Relaxed structures from a DFT study of interstitial H in amorphous In-Ga-Zn oxide (In:Ga:Zn = 3:1:2)

They can include metastable forms and reference structures, such as a clean host or a free molecule. Learned potentials proposed many of the starting structures, and made any amorphous part.

A periodic cell (Ga12HIn36O96Zn24, charge +1), relaxed in HSE06:
169
Lattice="13.0442 0 0 0 13.0442 0 0 0 13.0442" pbc="T T T"
O 11.739 10 0.108
O 3.301 0.1 0.216
O 8.917 9.702 0.207
O 5.899 1.508 0.253
In 2.247 11.327 0.57
O 8.832 1.786 0.654
O 1.226 8.024 0.748
Ga 12.109 1.459 0.801
In 7.515 0.191 0.896
O 0.833 1.804 0.894
O 8.289 6.963 1.036
In 10.252 11.266 1.032
O 9.673 4.279 1.125
O 11.723 12.774 1.191
O 6.347 4.462 1.303
O 3.673 5.678 1.284
Ga 7.963 8.693 1.406
O 6.113 9.004 1.436
O 3.436 2.484 1.56
O 4.21 11.259 1.594
Zn 5.294 7.051 1.697
In 12.768 9.075 1.805
In 4.484 0.592 1.909
In 10.057 6.17 1.913
Ga 9.467 2.726 2.123
Zn 4.445 4.061 2.139
O 8.665 11.999 2.105
In 2.248 6.969 2.227
O 11.311 2.347 2.328
O 1.178 11.05 2.34
O 11.218 7.786 2.557
O 6.322 0.274 2.721
In 1.836 1.898 2.776
O 11.348 10.432 2.752
O 3.867 8.086 2.916
In 4.736 9.949 3.025
O 8.483 9.114 3.108
In 12.435 12.15 3.054
O 11.544 5.228 3.291
O 0.892 3.592 3.44
In 7.18 4.709 3.383
O 8.278 2.818 3.454
Ga 12.09 3.537 3.545
O 5.931 6.539 3.529
O 0.842 8.079 3.46
O 5.471 3.447 3.686
O 8.731 6.075 3.663
O 0.714 0.487 3.806
O 3.372 0.647 3.789
O 2.806 5.672 3.868
Zn 10.317 9.228 3.937
In 7.91 11.412 3.898
Zn 2.272 12.032 3.888
In 12.315 6.891 4.22
In 6.726 1.631 4.253
In 7.13 8.063 4.317
O 6.289 10.183 4.333
O 3.403 10.521 4.531
Zn 1.883 9.233 4.701
O 11.37 12.719 4.737
Ga 1.759 4.507 4.797
In 4.128 6.96 4.903
O 7.792 0.035 5.137
O 11.918 2.992 5.31
O 11.533 8.465 5.347
O 9.251 10.462 5.291
Zn 4.787 3.922 5.424
O 2.878 3.321 5.621
Zn 8.873 5.815 5.589
In 12.593 1.077 5.66
O 7.449 4.44 5.671
O 0.449 5.549 5.678
O 0.994 10.759 5.702
O 2.599 7.961 5.94
O 5.453 8.255 5.908
O 5.54 2.068 6.02
In 3.431 1.329 6.107
O 8.037 7.625 6.096
In 4.66 10.225 6.263
In 10.449 11.92 6.348
O 1.382 0.63 6.507
O 4.848 5.572 6.471
Zn 12.104 4.434 6.614
O 10.539 5.777 6.623
Zn 12.722 9.642 6.588
H 9.539 3.538 6.733
O 3.655 12.197 6.738
Zn 1.272 6.96 6.897
Ga 1.778 11.893 6.912
Zn 7.459 12.555 6.943
In 8.237 9.622 7.014
Zn 11.028 7.62 7.089
In 7.05 3.128 7.208
O 6.431 10.936 7.192
O 11.25 0.648 7.326
In 6.389 6.96 7.426
O 9.255 3.442 7.652
O 12.88 8.03 7.684
O 11.889 11.026 7.681
O 7.825 1.21 7.837
O 9.098 11.483 7.87
Zn 9.853 1.596 8.132
O 9.801 8.675 8.091
Zn 3.921 5.379 8.158
O 3.579 1.538 8.289
O 4.073 9.742 8.312
Ga 10.037 5.208 8.377
O 8.196 5.943 8.386
O 11.671 4.191 8.482
O 2.249 6.436 8.469
O 7.17 8.623 8.632
O 1.583 11.867 8.75
Zn 3.744 12.73 8.653
Zn 12.589 12.673 8.758
O 6.191 3.895 8.907
Zn 3.324 8.041 8.872
O 5.02 6.871 9.118
In 5.861 10.311 9.239
In 10.514 10.366 9.188
O 0.053 1.392 9.34
O 3.116 4.027 9.266
In 1.946 2.138 9.49
Ga 8.701 7.664 9.474
Zn 0.099 8.131 9.607
O 10.321 6.564 9.671
In 7.641 0.611 9.801
O 7.283 11.69 9.936
In 4.715 2.955 10.037
Zn 7.317 5.027 9.978
O 9.522 1.415 10.166
In 12.107 2.977 10.179
In 1.679 5.363 10.221
O 1.913 8.767 10.175
O 4.277 11.815 10.238
In 2.44 10.743 10.374
O 11.391 12.08 10.366
O 5.984 1.406 10.544
O 11.885 9.341 10.483
O 13.022 6.461 10.633
O 9.164 9.309 10.577
O 0.934 3.527 10.801
Zn 5.883 7.536 10.797
O 7.679 6.736 10.865
O 3.249 1.677 11.098
O 10.775 4.23 11.098
Ga 11.342 5.984 11.125
O 6.095 9.458 11.217
Ga 10.445 0.274 11.343
O 2.854 6.373 11.583
In 7.915 10.699 11.626
Zn 12.539 10.874 11.55
In 4.813 0.215 11.761
O 7.633 4.026 11.823
O 1.196 11.579 11.832
O 4.83 3.991 11.93
Zn 2.116 8.119 12.072
In 10.515 8.674 12.069
O 11.305 1.73 12.169
In 9.514 3.249 12.338
O 9.258 12.299 12.321
O 3.218 9.836 12.388
Ga 4.164 5.595 12.532
Zn 7.412 5.952 12.742
O 5.551 6.808 12.675
O 10.82 6.78 12.683
O 6.355 11.878 12.703
Zn 2.407 1.9 12.822
Ga 6.259 3.286 12.929
In 5.156 10.128 12.977

A periodic cell (Ga12HIn36O96Zn24, charge +1), relaxed in r2SCAN:
169
Lattice="13.0442 0 0 0 13.0442 0 0 0 13.0442" pbc="T T T"
O 11.789 9.979 0.078
O 3.36 0.084 0.193
O 8.944 9.618 0.207
O 5.939 1.478 0.274
In 2.246 11.344 0.537
O 8.898 1.72 0.571
O 1.269 8.003 0.736
Ga 12.19 1.397 0.786
In 7.566 0.156 0.885
O 0.916 1.733 0.898
O 9.711 4.237 0.941
In 10.285 11.199 1.042
O 8.305 6.854 1.054
O 11.758 12.725 1.202
O 6.368 4.441 1.3
O 3.723 5.666 1.301
Ga 7.992 8.606 1.413
O 6.137 8.95 1.461
O 3.49 2.456 1.56
In 10.249 6.142 1.561
O 4.212 11.244 1.583
Zn 5.362 6.99 1.696
In 12.828 9.098 1.8
In 4.542 0.553 1.915
Ga 9.517 2.726 1.995
Zn 4.477 4.031 2.134
O 8.716 11.982 2.108
In 2.269 6.943 2.227
O 11.351 2.319 2.259
O 1.162 11.008 2.311
O 11.283 7.721 2.426
O 6.393 0.234 2.775
In 1.886 1.882 2.793
O 11.352 10.384 2.785
O 3.922 8.02 2.956
In 4.675 9.934 3.025
O 8.5 9.046 3.111
In 12.421 12.13 3.1
O 11.473 5.162 3.247
O 8.33 2.824 3.344
O 0.922 3.617 3.371
In 7.221 4.685 3.353
Ga 12.126 3.488 3.479
O 6.093 6.53 3.506
O 0.847 8.062 3.47
O 5.492 3.441 3.693
O 0.743 0.457 3.825
O 3.409 0.618 3.802
H 9.784 5.273 3.846
O 8.986 5.835 3.777
O 2.786 5.666 3.883
In 7.858 11.519 3.884
Zn 2.241 12.031 3.897
Zn 10.257 9.272 3.993
In 12.271 6.872 4.163
In 6.79 1.68 4.279
In 7.008 8.229 4.331
O 6.241 10.28 4.318
O 3.329 10.506 4.519
Zn 1.802 9.235 4.739
Ga 1.731 4.492 4.803
O 11.342 12.748 4.758
In 4.066 6.961 4.935
O 7.903 0.103 5.187
O 11.959 2.981 5.239
O 11.455 8.424 5.319
O 9.198 10.535 5.277
Zn 4.83 3.924 5.447
O 2.89 3.319 5.59
In 12.571 1.079 5.714
O 7.43 4.351 5.659
O 0.386 5.534 5.661
O 0.912 10.782 5.673
Zn 8.661 5.831 5.894
O 5.384 8.318 5.887
O 5.55 2.054 6.029
O 7.998 7.703 6.028
O 2.559 7.995 5.985
In 3.449 1.322 6.079
In 4.566 10.262 6.288
O 4.832 5.609 6.443
In 10.255 12.133 6.366
O 1.37 0.655 6.543
Zn 12.586 9.688 6.544
Zn 12.004 4.384 6.562
O 10.479 5.706 6.684
O 3.599 12.188 6.722
Zn 1.227 6.94 6.887
Ga 1.714 11.896 6.904
In 8.214 9.679 7.001
Zn 7.322 12.633 6.95
Zn 10.997 7.551 7.092
O 6.353 11.007 7.185
O 11.105 0.815 7.338
In 7.067 3.141 7.298
In 6.294 7.061 7.441
O 12.841 8.06 7.631
O 11.812 11.127 7.616
O 7.851 1.232 7.793
O 9.019 11.497 7.92
Zn 10.01 2.119 8.139
O 9.788 8.673 8.052
Zn 4 5.319 8.191
O 8.079 6.126 8.215
O 3.624 1.518 8.262
O 4.008 9.76 8.348
O 11.475 3.812 8.362
Ga 9.944 5.063 8.411
O 2.253 6.394 8.419
O 8.812 3.6 8.551
O 7.128 8.715 8.613
Zn 3.757 12.72 8.633
O 1.548 11.822 8.738
O 5.956 4.075 8.808
Zn 3.273 8.023 8.836
Zn 12.568 12.632 8.751
O 4.956 6.927 9.132
In 10.486 10.382 9.148
O 3.089 3.989 9.246
O 0.085 1.307 9.317
In 5.837 10.356 9.258
Ga 8.668 7.658 9.394
In 1.965 2.094 9.455
Zn 0.101 8.129 9.547
O 10.272 6.474 9.6
In 7.746 0.637 9.748
Zn 7.398 4.935 9.816
In 4.72 2.943 10.045
O 7.257 11.737 9.993
In 12.13 2.84 10.244
In 1.691 5.327 10.192
O 1.887 8.725 10.171
O 4.301 11.814 10.213
In 2.465 10.706 10.329
O 9.517 1.491 10.414
O 11.893 9.339 10.425
O 11.376 12.054 10.354
O 6.069 1.447 10.537
O 13.001 6.421 10.496
O 9.153 9.278 10.541
O 0.95 3.478 10.796
O 7.687 6.67 10.779
Zn 5.892 7.501 10.778
Ga 11.344 5.932 11.027
O 3.284 1.629 11.071
O 10.855 4.182 11.112
O 6.109 9.425 11.22
Ga 10.475 0.219 11.409
Zn 12.572 10.858 11.503
O 2.839 6.34 11.593
In 7.922 10.663 11.629
In 4.895 0.199 11.732
O 7.582 4.016 11.767
O 1.213 11.592 11.783
O 4.776 3.934 11.974
In 10.544 8.685 12.012
O 11.452 1.643 12.142
In 9.447 3.11 12.123
Zn 2.14 8.104 12.058
O 3.225 9.821 12.359
O 9.297 12.211 12.359
Ga 4.172 5.578 12.531
O 10.861 6.766 12.587
Zn 7.452 5.912 12.662
O 5.584 6.775 12.655
O 6.375 11.837 12.735
Zn 2.472 1.873 12.806
Ga 6.258 3.266 12.919
In 5.169 10.077 12.987

A periodic cell (Ga12HIn36O96Zn24, charge +1), relaxed in HSE06:
169
Lattice="13.0442 0 0 0 13.0442 0 0 0 13.0442" pbc="T T T"
O 11.77 9.976 0.087
O 3.37 0.072 0.2
O 8.937 9.619 0.202
O 5.936 1.486 0.253
In 2.272 11.325 0.544
O 8.88 1.725 0.576
Ga 12.17 1.394 0.794
O 1.291 8.02 0.751
In 7.548 0.165 0.893
O 0.896 1.726 0.902
O 9.725 4.234 0.936
O 8.335 6.857 1.03
In 10.268 11.196 1.05
O 11.726 12.729 1.223
O 6.364 4.435 1.316
O 3.73 5.687 1.307
Ga 8.002 8.599 1.413
O 6.146 8.943 1.45
In 10.265 6.137 1.53
O 3.473 2.459 1.566
O 4.224 11.227 1.585
Zn 5.371 6.989 1.702
In 12.828 9.088 1.789
In 4.53 0.572 1.909
Ga 9.502 2.734 1.995
Zn 4.476 4.033 2.132
O 8.679 11.958 2.099
In 2.283 6.963 2.237
O 11.335 2.33 2.257
O 1.169 11.014 2.299
O 11.317 7.69 2.388
O 6.372 0.277 2.754
In 1.866 1.877 2.787
O 11.358 10.373 2.774
O 3.929 8.027 2.976
In 4.684 9.931 3.03
O 8.515 9.007 3.111
In 12.425 12.115 3.088
O 8.308 2.825 3.335
O 11.457 5.164 3.261
O 0.913 3.609 3.37
In 7.214 4.686 3.37
Ga 12.117 3.492 3.475
O 6.111 6.537 3.506
O 0.846 8.063 3.465
O 5.488 3.455 3.702
O 0.726 0.453 3.805
O 3.389 0.622 3.771
H 9.782 5.289 3.845
O 8.967 5.824 3.805
O 2.778 5.681 3.887
In 7.862 11.534 3.895
Zn 2.254 12.031 3.88
Zn 10.258 9.286 4.005
In 12.274 6.875 4.141
In 6.762 1.697 4.273
In 7.014 8.228 4.328
O 6.265 10.272 4.285
O 3.351 10.509 4.525
Zn 1.823 9.229 4.742
Ga 1.727 4.494 4.79
O 11.369 12.696 4.769
In 4.059 6.967 4.948
O 7.851 0.119 5.164
O 11.958 2.96 5.226
O 11.459 8.405 5.31
O 9.195 10.551 5.279
Zn 4.817 3.929 5.456
O 2.877 3.318 5.584
In 12.568 1.064 5.691
O 7.421 4.328 5.671
O 0.381 5.521 5.653
O 0.931 10.753 5.698
Zn 8.642 5.827 5.908
O 5.378 8.332 5.875
O 5.528 2.059 6.03
O 7.986 7.72 6.03
O 2.547 7.973 5.985
In 3.43 1.335 6.099
In 4.587 10.281 6.29
O 4.831 5.625 6.446
In 10.309 12.093 6.389
O 1.358 0.632 6.513
Zn 11.988 4.369 6.543
Zn 12.608 9.668 6.565
O 10.472 5.692 6.69
O 3.603 12.199 6.716
Zn 1.221 6.919 6.893
Ga 1.726 11.89 6.901
Zn 7.355 12.634 6.941
In 8.224 9.679 7.004
Zn 10.995 7.54 7.085
O 6.376 11.006 7.176
O 11.112 0.804 7.317
In 7.052 3.131 7.302
In 6.287 7.093 7.437
O 12.836 8.043 7.641
O 11.83 11.11 7.643
O 7.851 1.234 7.806
O 9.046 11.477 7.911
Zn 10.001 2.112 8.112
O 9.793 8.669 8.055
Zn 4.009 5.336 8.207
O 8.061 6.138 8.194
O 3.571 1.522 8.263
O 4.044 9.771 8.332
O 11.46 3.781 8.354
Ga 9.949 5.045 8.405
O 2.256 6.401 8.433
O 8.801 3.603 8.541
O 7.136 8.728 8.611
Zn 3.712 12.724 8.641
O 1.576 11.823 8.739
O 5.955 4.051 8.817
Zn 3.28 8.042 8.826
Zn 12.584 12.636 8.775
O 4.964 6.948 9.122
In 10.494 10.368 9.157
O 0.095 1.318 9.336
O 3.102 4.004 9.273
In 5.852 10.371 9.253
Ga 8.667 7.653 9.378
In 1.964 2.123 9.478
O 10.258 6.448 9.594
Zn 0.109 8.134 9.559
In 7.726 0.653 9.757
Zn 7.403 4.938 9.792
O 7.273 11.746 9.986
In 4.715 2.959 10.074
In 12.13 2.846 10.241
In 1.698 5.346 10.199
O 1.903 8.743 10.174
O 4.293 11.82 10.218
O 9.489 1.48 10.436
O 11.89 9.338 10.437
In 2.471 10.714 10.351
O 11.374 12.054 10.361
O 6.031 1.429 10.508
O 12.995 6.412 10.483
O 9.16 9.282 10.543
O 0.936 3.508 10.771
O 7.689 6.668 10.758
Zn 5.909 7.521 10.774
Ga 11.341 5.926 11.015
O 3.274 1.643 11.084
O 10.858 4.172 11.117
O 6.119 9.449 11.217
Ga 10.464 0.216 11.412
Zn 12.558 10.862 11.524
O 2.835 6.335 11.612
In 7.93 10.673 11.622
In 4.885 0.204 11.732
O 7.592 4.01 11.779
O 1.22 11.553 11.807
O 4.786 3.945 11.987
In 10.537 8.691 12.014
O 11.441 1.635 12.147
In 9.45 3.105 12.128
Zn 2.167 8.113 12.066
O 3.258 9.825 12.367
O 9.306 12.199 12.365
Ga 4.18 5.586 12.54
Zn 7.462 5.921 12.641
O 5.593 6.771 12.642
O 10.864 6.774 12.564
O 6.379 11.85 12.725
Zn 2.468 1.864 12.825
Ga 6.267 3.275 12.93
In 5.195 10.09 12.992

A periodic cell (Ga12HIn36O96Zn24, charge -1), relaxed in r2SCAN:
169
Lattice="13.0442 0 0 0 13.0442 0 0 0 13.0442" pbc="T T T"
O 5.904 1.507 0.096
O 11.766 9.955 0.079
O 3.31 0.072 0.185
O 8.926 9.682 0.164
In 2.251 11.293 0.554
O 1.211 7.978 0.72
In 7.547 0.194 0.822
Ga 12.129 1.432 0.831
O 8.876 1.763 0.766
O 0.862 1.774 0.93
In 10.28 11.245 1.003
O 9.655 4.257 1.143
O 8.224 6.935 1.066
O 11.781 12.73 1.19
O 6.317 4.417 1.344
O 3.676 5.641 1.266
Ga 7.966 8.696 1.37
O 6.115 8.991 1.43
O 3.48 2.446 1.556
O 4.236 11.272 1.605
Zn 5.302 7.028 1.663
In 12.78 9.058 1.794
In 4.5 0.529 1.897
In 10.039 6.157 1.899
O 8.664 11.972 2.061
Ga 9.496 2.737 2.196
Zn 4.445 4.041 2.166
In 2.246 6.942 2.206
O 1.194 10.982 2.344
O 11.342 2.32 2.36
O 11.218 7.762 2.547
O 6.373 0.324 2.681
O 11.348 10.403 2.74
In 1.889 1.894 2.808
O 3.86 8.084 2.886
In 4.75 9.937 3.032
O 8.514 9.113 3.062
In 12.471 12.107 3.053
O 11.522 5.201 3.296
O 0.938 3.635 3.368
In 7.171 4.701 3.405
O 8.313 2.84 3.543
Ga 12.139 3.53 3.533
O 5.908 6.52 3.505
O 0.849 8.073 3.46
O 5.458 3.426 3.725
O 8.716 6.101 3.696
O 0.763 0.453 3.805
O 3.424 0.621 3.823
O 2.813 5.673 3.851
Zn 10.32 9.22 3.938
In 7.913 11.418 3.873
Zn 2.256 12.032 3.985
In 12.307 6.874 4.226
In 6.736 1.624 4.302
In 7.181 8.015 4.263
O 6.319 10.158 4.326
O 3.42 10.529 4.548
Zn 1.87 9.247 4.695
O 11.369 12.716 4.685
Ga 1.767 4.508 4.789
In 4.121 6.964 4.892
O 7.803 0.01 5.181
O 9.259 10.452 5.243
O 12.046 2.978 5.289
O 11.54 8.472 5.341
Zn 4.855 3.924 5.499
O 2.9 3.319 5.571
Zn 8.856 5.776 5.646
In 12.621 1.032 5.669
O 7.353 4.505 5.704
O 0.448 5.551 5.663
O 1.054 10.802 5.713
O 2.59 7.98 5.937
O 5.449 8.256 5.897
In 3.45 1.333 6.094
O 5.577 2.071 6.083
O 8.052 7.639 6.067
In 4.64 10.214 6.303
In 10.373 11.974 6.302
O 1.429 0.594 6.487
O 4.772 5.591 6.494
Zn 12.081 4.399 6.598
O 10.535 5.753 6.626
Zn 12.739 9.674 6.565
Zn 1.268 6.959 6.881
O 3.748 12.225 6.871
In 8.215 9.614 6.972
Ga 1.872 11.898 7.004
Zn 7.465 12.577 7.046
Zn 11.033 7.587 7.084
O 11.197 0.686 7.24
O 6.41 10.962 7.19
In 7.17 3.165 7.292
In 6.352 6.963 7.419
O 11.819 11.024 7.6
O 12.88 8.045 7.659
O 9.068 11.436 7.84
O 7.877 1.2 7.895
Zn 9.907 1.812 8.016
O 9.791 8.641 8.059
O 3.477 1.622 8.232
O 9.062 3.527 8.184
Zn 3.881 5.375 8.196
O 8.096 6.057 8.328
O 4.043 9.717 8.346
Ga 10.007 5.094 8.37
O 11.717 4.147 8.452
O 2.188 6.435 8.482
O 7.132 8.665 8.614
O 1.368 11.68 8.731
Zn 12.557 12.58 8.721
Zn 4.29 13.009 8.699
O 6.111 3.954 8.917
Zn 3.297 8.017 8.899
O 4.971 6.877 9.139
In 10.499 10.34 9.147
In 5.875 10.359 9.247
O 0.021 1.277 9.288
O 3.04 4.042 9.292
Ga 8.68 7.649 9.409
In 1.864 2.106 9.483
O 10.273 6.483 9.637
Zn 0.106 8.091 9.579
In 7.728 0.791 9.936
O 5.627 1.078 9.931
Zn 7.354 5.022 9.919
O 7.327 11.785 9.915
O 9.964 1.436 10.009
In 4.657 2.945 9.993
In 11.929 2.807 10.11
In 1.566 5.304 10.222
O 1.893 8.746 10.187
O 4.28 11.77 10.217
In 2.453 10.744 10.267
O 11.879 9.279 10.444
O 11.434 11.97 10.359
O 9.155 9.288 10.537
O 12.963 6.469 10.665
O 0.782 3.458 10.754
O 7.676 6.748 10.838
Zn 5.876 7.54 10.769
O 3.204 1.682 11.103
O 10.753 4.176 11.14
Ga 11.283 5.92 11.112
O 6.126 9.455 11.21
Ga 10.535 0.232 11.296
H 7.887 1.502 11.535
Zn 12.594 10.784 11.502
O 2.789 6.323 11.578
In 7.948 10.73 11.571
In 4.822 0.212 11.7
O 7.623 4.101 11.847
O 1.221 11.548 11.801
O 4.815 3.967 11.903
In 10.515 8.639 12.027
Zn 2.112 8.1 12.054
O 11.314 1.681 12.233
In 9.469 3.162 12.343
O 9.339 12.274 12.307
O 3.229 9.781 12.406
Ga 4.141 5.578 12.496
Zn 7.452 5.983 12.676
O 10.741 6.734 12.675
O 5.537 6.792 12.652
O 6.364 11.877 12.681
Zn 2.394 1.859 12.823
Ga 6.252 3.32 12.922
In 5.17 10.12 12.96

A periodic cell (Ga12HIn36O96Zn24, charge -1), relaxed in HSE06:
169
Lattice="13.0442 0 0 0 13.0442 0 0 0 13.0442" pbc="T T T"
O 5.908 1.512 0.074
O 11.745 9.948 0.085
O 3.327 0.059 0.185
O 8.915 9.686 0.162
In 2.276 11.283 0.563
O 1.216 7.978 0.732
In 7.533 0.205 0.83
Ga 12.116 1.421 0.84
O 8.852 1.778 0.751
O 0.848 1.759 0.929
In 10.266 11.242 1.009
O 9.67 4.258 1.148
O 8.25 6.936 1.054
O 11.755 12.726 1.215
O 6.318 4.403 1.349
O 3.688 5.66 1.272
Ga 7.973 8.691 1.373
O 6.122 8.985 1.426
O 3.465 2.436 1.561
O 4.256 11.271 1.615
Zn 5.311 7.028 1.669
In 12.753 9.02 1.775
In 4.487 0.53 1.899
In 10.024 6.142 1.937
O 8.642 11.963 2.057
Ga 9.482 2.735 2.188
Zn 4.449 4.029 2.151
In 2.258 6.959 2.213
O 1.226 11.018 2.349
O 11.328 2.326 2.354
O 11.22 7.738 2.543
O 6.356 0.37 2.662
O 11.364 10.386 2.726
In 1.87 1.884 2.799
O 3.864 8.092 2.899
In 4.75 9.937 3.036
In 12.48 12.087 3.047
O 8.525 9.083 3.065
O 11.541 5.204 3.303
O 0.941 3.624 3.368
In 7.161 4.695 3.413
O 0.843 8.077 3.447
O 8.295 2.832 3.525
Ga 12.142 3.527 3.521
O 5.919 6.535 3.517
O 5.454 3.439 3.728
O 8.712 6.06 3.7
O 0.736 0.463 3.79
O 3.401 0.622 3.799
O 2.803 5.69 3.853
Zn 10.328 9.22 3.943
In 7.926 11.425 3.881
Zn 2.264 12.03 3.96
In 12.323 6.875 4.218
In 6.72 1.639 4.295
In 7.163 8.041 4.267
O 6.337 10.159 4.291
O 3.44 10.53 4.56
Zn 1.886 9.243 4.698
O 11.399 12.657 4.702
Ga 1.767 4.51 4.778
In 4.121 6.965 4.899
O 7.768 0.017 5.158
O 9.259 10.466 5.247
O 12.045 2.959 5.268
O 11.546 8.452 5.339
Zn 4.852 3.928 5.505
O 2.896 3.326 5.573
In 12.611 1.02 5.651
O 7.351 4.457 5.703
O 0.445 5.541 5.658
Zn 8.819 5.774 5.662
O 1.07 10.776 5.735
O 2.578 7.953 5.926
O 5.435 8.276 5.89
In 3.428 1.348 6.108
O 5.557 2.067 6.075
O 8.035 7.66 6.056
In 4.648 10.234 6.309
In 10.399 11.959 6.323
O 1.42 0.58 6.456
O 4.783 5.609 6.495
Zn 12.062 4.387 6.57
O 10.517 5.742 6.627
Zn 12.744 9.667 6.583
Zn 1.266 6.943 6.892
O 3.744 12.239 6.87
In 8.227 9.619 6.976
Ga 1.875 11.9 7
Zn 7.478 12.578 7.024
Zn 11.034 7.575 7.084
O 11.185 0.695 7.218
O 6.421 10.96 7.181
In 7.15 3.155 7.301
In 6.337 7.005 7.421
O 11.822 11.019 7.62
O 12.879 8.037 7.666
O 9.08 11.427 7.836
O 7.861 1.199 7.901
Zn 9.895 1.815 8.029
O 9.794 8.641 8.06
O 3.436 1.623 8.233
O 9.02 3.532 8.216
Zn 3.902 5.39 8.213
O 8.067 6.077 8.3
O 4.07 9.731 8.334
O 11.681 4.091 8.419
Ga 10.006 5.07 8.357
O 2.202 6.442 8.491
O 7.14 8.683 8.609
O 1.382 11.686 8.73
Zn 12.569 12.582 8.746
Zn 4.262 13.019 8.708
O 6.099 3.939 8.923
Zn 3.303 8.037 8.898
O 4.978 6.905 9.137
In 10.504 10.333 9.153
In 5.884 10.365 9.243
O 0.032 1.284 9.307
O 3.059 4.053 9.31
Ga 8.679 7.64 9.39
In 1.864 2.126 9.501
O 10.255 6.45 9.62
Zn 0.118 8.105 9.588
In 7.704 0.789 9.93
O 5.607 1.086 9.935
Zn 7.368 5.014 9.89
O 7.318 11.788 9.916
O 9.973 1.443 10.011
In 4.654 2.951 10.02
In 11.933 2.81 10.101
In 1.587 5.319 10.227
O 1.912 8.77 10.196
O 4.265 11.777 10.227
In 2.445 10.764 10.278
O 11.875 9.283 10.449
O 11.427 11.972 10.367
O 9.156 9.298 10.534
O 12.965 6.457 10.626
O 0.778 3.485 10.72
O 7.682 6.742 10.817
Zn 5.896 7.555 10.774
O 3.196 1.69 11.111
Ga 11.29 5.924 11.093
O 10.789 4.171 11.157
O 6.129 9.475 11.209
Ga 10.523 0.237 11.296
H 7.891 1.473 11.525
Zn 12.575 10.792 11.521
O 2.793 6.319 11.599
In 7.952 10.741 11.567
In 4.824 0.217 11.701
O 1.227 11.508 11.826
O 4.832 3.974 11.911
O 7.647 4.093 11.851
In 10.501 8.648 12.021
Zn 2.141 8.11 12.067
O 11.3 1.672 12.249
O 9.346 12.262 12.307
In 9.494 3.179 12.352
O 3.257 9.777 12.444
Ga 4.156 5.582 12.506
O 5.554 6.785 12.646
O 10.75 6.753 12.638
Zn 7.474 5.991 12.658
O 6.369 11.885 12.68
Zn 2.398 1.847 12.841
Ga 6.274 3.321 12.919
In 5.193 10.131 12.97
